Relaxed crystal structures

MnVO4 (C2/c), relaxed in r2SCANh:
{"group": "C2/c", "cell": {"a": 5.599, "b": 8.128, "c": 6.362, "beta": 95.21}, "sites": [["Mn", "4a", 0, 0, 0], ["V", "4e", 0, 0.3522, 0.25], ["O", "8f", 0.241, 0.974, 0.2309], ["O", "8f", 0.0038, 0.2313, 0.0395]]}
